Relaxed structures from a DFT study of interstitial H near the interface of pseudomorphic Ge on Si(001)

They can include metastable forms and reference structures, such as a clean host or a free molecule. Learned potentials proposed many of the starting structures, and made any amorphous part.

A periodic cell (Ge240HSi240, net moment 1 μB), relaxed in HSE06:
481
Lattice="12.174 12.174 0 -12.174 12.174 0 0 0 33.8162" pbc="T T T"
Ge -0.607 1.828 0.703
Ge 3.045 3.045 0.702
Ge -1.825 5.479 0.703
Ge 1.829 6.696 0.704
Ge -6.695 7.914 0.702
Ge 5.48 7.915 0.703
Ge -3.042 9.131 0.702
Ge 9.132 9.133 0.703
Ge 0.61 10.349 0.703
Ge -7.912 11.566 0.702
Ge 4.262 11.567 0.703
Ge -4.259 12.784 0.702
Ge 7.915 12.786 0.704
Ge -0.607 14.001 0.703
Ge 3.045 15.218 0.702
Ge -5.477 16.436 0.703
Ge 6.697 16.436 0.703
Ge -1.824 17.654 0.703
Ge 1.827 18.871 0.702
Ge 0.61 22.523 0.702
Ge 0 0.001 2.167
Ge -1.218 3.653 2.168
Ge 2.435 4.87 2.168
Ge -6.087 6.088 2.167
Ge 6.087 6.088 2.167
Ge -2.435 7.305 2.167
Ge 1.217 8.522 2.167
Ge -7.305 9.739 2.166
Ge 4.869 9.74 2.167
Ge -3.652 10.957 2.167
Ge 8.521 10.958 2.168
Ge 0 12.174 2.167
Ge -8.522 13.392 2.167
Ge 3.652 13.392 2.167
Ge -4.87 14.609 2.167
Ge 7.305 14.61 2.168
Ge -1.217 15.827 2.167
Ge 2.435 17.044 2.167
Ge -2.435 19.48 2.167
Ge 1.217 20.696 2.167
Ge -3.044 3.045 3.628
Ge 0.608 4.261 3.627
Ge 4.26 5.478 3.627
Ge -4.262 6.696 3.627
Ge -0.609 7.914 3.627
Ge -9.131 9.131 3.626
Ge 3.042 9.131 3.627
Ge -5.479 10.347 3.625
Ge 6.695 10.348 3.627
Ge -1.827 11.566 3.627
Ge 10.347 11.566 3.627
Ge -10.348 12.783 3.627
Ge 1.825 12.783 3.626
Ge -6.696 14 3.626
Ge 5.478 14.001 3.627
Ge -3.044 15.217 3.627
Ge 0.608 16.435 3.627
Ge 4.26 17.653 3.627
Ge -4.261 18.87 3.627
Ge -0.61 20.088 3.626
Ge 1.215 2.435 5.088
Ge -3.654 4.87 5.088
Ge -0.002 6.087 5.088
Ge 3.649 7.304 5.087
Ge -4.871 8.522 5.088
Ge 7.302 8.521 5.088
Ge -1.219 9.739 5.088
Ge -9.741 10.956 5.088
Ge 2.432 10.957 5.087
Ge -6.09 12.172 5.086
Ge 6.084 12.174 5.088
Ge -2.437 13.391 5.088
Ge 9.737 13.392 5.088
Ge 1.215 14.608 5.087
Ge -7.307 15.825 5.088
Ge 4.867 15.826 5.088
Ge -3.655 17.043 5.087
Ge -0.004 18.262 5.086
Ge 3.65 19.479 5.087
Ge -1.22 21.913 5.088
Ge 3.041 3.043 6.55
Ge 1.823 6.695 6.55
Ge -6.698 7.914 6.549
Ge 5.475 7.912 6.548
Ge -3.046 9.131 6.55
Ge 9.128 9.13 6.549
Ge 0.606 10.348 6.55
Ge -7.915 11.565 6.549
Ge 4.257 11.565 6.549
Ge -4.264 12.779 6.547
Ge 7.91 12.783 6.55
Ge -0.611 13.999 6.55
Ge 3.04 15.218 6.548
Ge -5.481 16.433 6.549
Ge 6.693 16.435 6.549
Ge -1.829 17.651 6.548
Ge 1.822 18.871 6.547
Ge 0.606 22.522 6.55
Ge -0.611 1.826 6.55
Ge -1.829 5.479 6.551
Ge -1.221 3.652 8.012
Ge 2.431 4.869 8.011
Ge 6.082 6.085 8.009
Ge -2.439 7.305 8.012
Ge 1.213 8.521 8.011
Ge -7.308 9.739 8.012
Ge 4.863 9.738 8.009
Ge -3.656 10.956 8.012
Ge 8.517 10.956 8.01
Ge -0.004 12.173 8.012
Ge 12.17 12.173 8.011
Ge -8.526 13.39 8.011
Ge 3.646 13.391 8.01
Ge -4.876 14.604 8.007
Ge 7.3 14.609 8.011
Ge -1.222 15.825 8.01
Ge 2.427 17.045 8.006
Ge 6.084 18.261 8.011
Ge -2.439 19.477 8.01
Ge 1.214 20.696 8.011
Ge 0.605 4.26 9.473
Ge 4.256 5.477 9.473
Ge -4.265 6.696 9.474
Ge -0.613 7.913 9.473
Ge 3.039 9.129 9.473
Ge -5.482 10.347 9.474
Ge 6.689 10.346 9.469
Ge -1.83 11.564 9.475
Ge 10.343 11.565 9.472
Ge -10.353 12.782 9.472
Ge 1.821 12.782 9.474
Ge -6.701 13.998 9.473
Ge 5.472 14 9.47
Ge -3.051 15.209 9.466
Ge 9.125 15.218 9.473
Ge 0.604 16.434 9.472
Ge 4.252 17.656 9.466
Ge -4.267 18.866 9.47
Ge -0.613 20.085 9.472
Ge 3.04 21.305 9.473
Ge 1.211 2.433 10.934
Ge -3.658 4.87 10.935
Ge -0.005 6.087 10.934
Ge 3.646 7.302 10.935
Ge -4.875 8.522 10.937
Ge 7.295 8.519 10.93
Ge -1.222 9.738 10.936
Ge -9.744 10.957 10.935
Ge 2.429 10.955 10.935
Ge -6.092 12.173 10.936
Ge 6.078 12.172 10.93
Ge -2.441 13.39 10.935
Ge 9.732 13.391 10.933
Ge 1.21 14.608 10.934
Ge -7.311 15.823 10.934
Ge 4.854 15.829 10.925
Ge -3.664 17.033 10.925
Ge -0.005 18.259 10.934
Ge 3.648 19.478 10.934
Ge -1.224 21.911 10.932
Ge -0.617 1.826 12.395
Ge 3.037 3.042 12.397
Ge -1.83 5.479 12.397
Ge 1.82 6.693 12.399
Ge -6.702 7.914 12.399
Ge 5.471 7.911 12.397
Ge -3.048 9.13 12.399
Ge 9.121 9.127 12.389
Ge 0.604 10.345 12.398
Ge -7.919 11.565 12.398
Ge 4.254 11.564 12.396
Ge -4.267 12.781 12.399
Ge 7.902 12.782 12.39
Ge -0.614 13.997 12.397
Ge 3.036 15.218 12.396
Ge -5.486 16.431 12.396
Ge 6.676 16.444 12.383
Ge -1.837 17.635 12.381
Ge 1.822 18.869 12.396
Ge 0.602 22.519 12.394
Ge 8.509 10.954 13.849
Ge 7.273 14.615 13.834
Ge -2.456 19.457 13.833
Ge -1.226 3.651 13.856
Ge 2.426 4.865 13.86
Ge 6.077 6.082 13.857
Ge -2.439 7.303 13.861
Ge 1.212 8.519 13.861
Ge -7.312 9.74 13.861
Ge 4.863 9.737 13.858
Ge -3.658 10.956 13.861
Ge -0.007 12.171 13.858
Ge 12.163 12.171 13.853
Ge -8.526 13.391 13.86
Ge 3.642 13.39 13.856
Ge -4.875 14.607 13.861
Ge -1.222 15.823 13.859
Ge 2.429 17.044 13.859
Ge 6.081 18.263 13.86
Ge 1.211 20.693 13.856
Ge 0.601 4.256 15.322
Ge 4.253 5.474 15.321
Ge -4.266 6.697 15.322
Ge -0.613 7.91 15.322
Ge 3.038 9.129 15.32
Ge -5.484 10.348 15.322
Ge 6.688 10.347 15.318
Ge -1.831 11.563 15.321
Ge 10.334 11.562 15.308
Ge -10.357 12.781 15.313
Ge 1.818 12.781 15.319
Ge -6.701 13.999 15.323
Ge 5.466 14.001 15.315
Ge -3.048 15.215 15.32
Ge 9.093 15.232 15.284
Ge 0.604 16.433 15.32
Ge 4.254 17.654 15.32
Ge -4.27 18.864 15.315
Ge -0.63 20.055 15.283
Ge 3.035 21.305 15.322
Ge 9.685 13.403 16.738
Ge -1.255 21.873 16.737
Ge 1.215 2.426 16.786
Ge -3.658 4.868 16.784
Ge -0.005 6.083 16.788
Ge 3.644 7.3 16.785
Ge -4.873 8.523 16.788
Ge 7.29 8.515 16.78
Ge -1.222 9.737 16.787
Ge -9.747 10.964 16.786
Ge 2.425 10.955 16.784
Ge -6.09 12.175 16.79
Ge 6.071 12.173 16.781
Ge -2.437 13.39 16.786
Ge 1.215 14.607 16.785
Ge -7.308 15.824 16.79
Ge 4.864 15.827 16.784
Ge -3.656 17.043 16.784
Ge -0.005 18.261 16.782
Ge 3.648 19.481 16.788
Si -0.675 1.859 18.122
Si 0.575 22.457 18.122
Si 3.037 3.046 18.198
Si -1.831 5.474 18.192
Si 1.819 6.694 18.193
Si -6.698 7.913 18.192
Si 5.467 7.909 18.19
Si -3.047 9.129 18.193
Si 9.115 9.122 18.185
Si 0.602 10.346 18.192
Si -7.916 11.561 18.198
Si 4.248 11.564 18.19
Si -4.259 12.784 18.195
Si 7.895 12.782 18.185
Si -0.609 13.999 18.192
Si 3.041 15.219 18.191
Si -5.477 16.435 18.194
Si 6.69 16.436 18.189
Si -1.828 17.651 18.189
Si 1.822 18.872 18.191
Si 11.83 12.06 19.29
Si -1.224 3.648 19.548
Si 2.437 4.873 19.549
Si -6.087 6.088 19.545
Si 6.086 6.087 19.545
Si -2.44 7.301 19.545
Si 1.205 8.518 19.546
Si -7.299 9.74 19.549
Si 4.839 9.73 19.541
Si 8.464 10.938 19.533
Si -3.651 10.957 19.547
Si -0.001 12.174 19.545
Si -8.43 13.423 19.54
Si 3.649 13.392 19.544
Si -4.828 14.623 19.548
Si 7.295 14.608 19.541
Si -1.201 15.832 19.544
Si 2.439 17.048 19.544
Si -2.441 19.476 19.54
Si 1.21 20.697 19.548
H -11.256 12.481 20.221
Si 0.611 4.26 20.899
Si 4.264 5.481 20.908
Si -4.263 6.695 20.904
Si -0.615 7.909 20.905
Si -9.129 9.134 20.898
Si 3.026 9.125 20.905
Si -5.473 10.35 20.908
Si 6.654 10.335 20.901
Si 10.257 11.536 20.909
Si -1.825 11.565 20.905
Si 1.825 12.783 20.904
Si -6.638 14.02 20.915
Si 5.474 14 20.903
Si -3.014 15.228 20.908
Si 9.122 15.217 20.9
Si 0.619 16.439 20.904
Si 4.264 17.656 20.904
Si -4.263 18.87 20.904
Si -0.615 20.084 20.9
Si -9.997 12.901 21.166
Si 1.242 2.499 22.33
Si -3.652 4.87 22.261
Si 0.002 6.085 22.262
Si 3.652 7.306 22.264
Si -4.866 8.522 22.263
Si 7.301 8.522 22.259
Si -1.217 9.739 22.262
Si -9.681 10.921 22.329
Si 2.434 10.958 22.261
Si -6.073 12.176 22.268
Si 6.083 12.173 22.259
Si -2.426 13.393 22.264
Si 9.739 13.396 22.256
Si 1.221 14.611 22.261
Si -7.293 15.834 22.268
Si 4.87 15.828 22.26
Si -3.645 17.048 22.263
Si 0.004 18.264 22.261
Si 3.655 19.483 22.261
Si -1.214 21.911 22.257
Si -0.607 1.821 23.62
Si -1.823 5.476 23.617
Si 1.829 6.697 23.623
Si -6.691 7.915 23.622
Si 5.479 7.915 23.621
Si -3.041 9.13 23.62
Si 9.131 9.133 23.615
Si 0.61 10.35 23.62
Si 4.261 11.567 23.619
Si -4.249 12.784 23.624
Si 7.914 12.782 23.615
Si -0.602 14.002 23.621
Si 3.046 15.22 23.618
Si -5.469 16.442 23.624
Si 6.697 16.434 23.618
Si -1.821 17.657 23.62
Si 1.829 18.875 23.617
Si 0.607 22.528 23.62
Si 3.073 3.077 23.661
Si -7.87 11.557 23.661
Si -1.212 3.652 24.976
Si 2.453 4.897 25.007
Si -6.084 6.087 24.975
Si 6.094 6.093 24.981
Si -2.431 7.303 24.976
Si 1.22 8.524 24.976
Si -7.273 9.729 25.006
Si 4.872 9.742 24.976
Si -3.642 10.956 24.981
Si 8.526 10.959 24.973
Si -12.168 12.177 24.981
Si 0.005 12.176 24.978
Si -8.511 13.395 24.988
Si 3.655 13.394 24.976
Si -4.864 14.611 24.978
Si 7.308 14.608 24.974
Si -1.214 15.829 24.976
Si 2.437 17.047 24.974
Si -2.43 19.483 24.976
Si 1.223 20.7 24.976
Si -3.039 3.043 26.332
Si 0.615 4.264 26.336
Si -4.257 6.695 26.333
Si -0.605 7.913 26.333
Si -9.123 9.133 26.336
Si 3.047 9.133 26.334
Si 6.7 10.35 26.332
Si -1.819 11.567 26.336
Si 10.351 11.567 26.333
Si -10.34 12.786 26.338
Si 1.831 12.785 26.334
Si -6.687 14.004 26.343
Si 5.482 14.001 26.332
Si -3.039 15.22 26.335
Si 0.612 16.438 26.332
Si 4.264 17.654 26.332
Si -4.254 18.875 26.336
Si -0.603 20.092 26.333
Si 4.277 5.497 26.356
Si -5.454 10.344 26.355
Si 1.222 2.438 27.693
Si -3.648 4.869 27.689
Si 0.003 6.089 27.692
Si 3.661 7.319 27.704
Si -4.855 8.516 27.703
Si 7.309 8.527 27.692
Si -1.212 9.739 27.692
Si -9.733 10.958 27.692
Si 2.439 10.959 27.691
Si -6.078 12.175 27.697
Si 6.091 12.176 27.69
Si -2.43 13.393 27.691
Si 9.743 13.393 27.69
Si 1.221 14.612 27.69
Si -7.297 15.831 27.698
Si 4.873 15.828 27.689
Si -3.648 17.047 27.691
Si 0.004 18.264 27.689
Si 3.656 19.479 27.691
Si -1.213 21.916 27.691
Si -0.605 1.827 29.048
Si 3.048 3.046 29.049
Si -1.823 5.479 29.048
Si 1.83 6.699 29.049
Si -6.691 7.914 29.048
Si 9.135 9.134 29.048
Si 0.614 10.349 29.048
Si -7.908 11.567 29.049
Si 4.265 11.568 29.048
Si 7.917 12.784 29.047
Si -0.605 14.002 29.047
Si 3.047 15.219 29.046
Si 6.699 16.436 29.046
Si -1.822 17.655 29.047
Si 1.829 18.871 29.048
Si 0.613 22.524 29.048
Si 5.487 7.923 29.056
Si -3.032 9.128 29.056
Si -4.254 12.785 29.052
Si -5.472 16.439 29.052
Si 0.003 0.002 30.405
Si -1.215 3.653 30.404
Si 2.438 4.872 30.405
Si -6.084 6.087 30.404
Si 6.091 6.091 30.407
Si -2.428 7.303 30.41
Si 1.221 8.523 30.406
Si -7.301 9.74 30.405
Si 4.875 9.746 30.41
Si -3.647 10.957 30.407
Si 8.525 10.96 30.405
Si 0.003 12.175 30.404
Si -8.518 13.393 30.405
Si 3.655 13.393 30.404
Si -4.864 14.611 30.407
Si 7.307 14.61 30.403
Si -1.214 15.828 30.404
Si 2.437 17.044 30.404
Si -2.432 19.481 30.404
Si 1.22 20.697 30.404
Si -3.041 3.045 31.762
Si 0.611 4.262 31.762
Si 4.264 5.481 31.763
Si -4.259 6.696 31.762
Si -0.603 7.913 31.766
Si -9.128 9.132 31.762
Si 3.047 9.132 31.763
Si -5.475 10.349 31.762
Si 6.7 10.353 31.766
Si -1.822 11.566 31.763
Si 10.351 11.568 31.762
Si -10.345 12.784 31.762
Si 1.829 12.784 31.762
Si -6.692 14.002 31.763
Si 5.481 14.002 31.762
Si -3.039 15.22 31.764
Si 0.611 16.436 31.762
Si 4.263 17.653 31.762
Si -4.257 18.873 31.764
Si -0.606 20.089 31.762
Si 1.219 2.436 33.114
Si -3.651 4.87 33.114
Si 0.003 6.087 33.117
Si 3.654 7.306 33.115
Si -4.868 8.522 33.114
Si 7.306 8.525 33.115
Si -1.215 9.74 33.115
Si -9.737 10.958 33.114
Si 2.436 10.958 33.114
Si -6.085 12.175 33.114
Si 6.09 12.178 33.116
Si -2.432 13.393 33.115
Si 9.741 13.393 33.114
Si 1.219 14.61 33.114
Si -7.302 15.828 33.115
Si 4.871 15.827 33.114
Si -3.65 17.046 33.115
Si 0.002 18.262 33.114
Si 3.654 19.479 33.113
Si -1.216 21.915 33.114
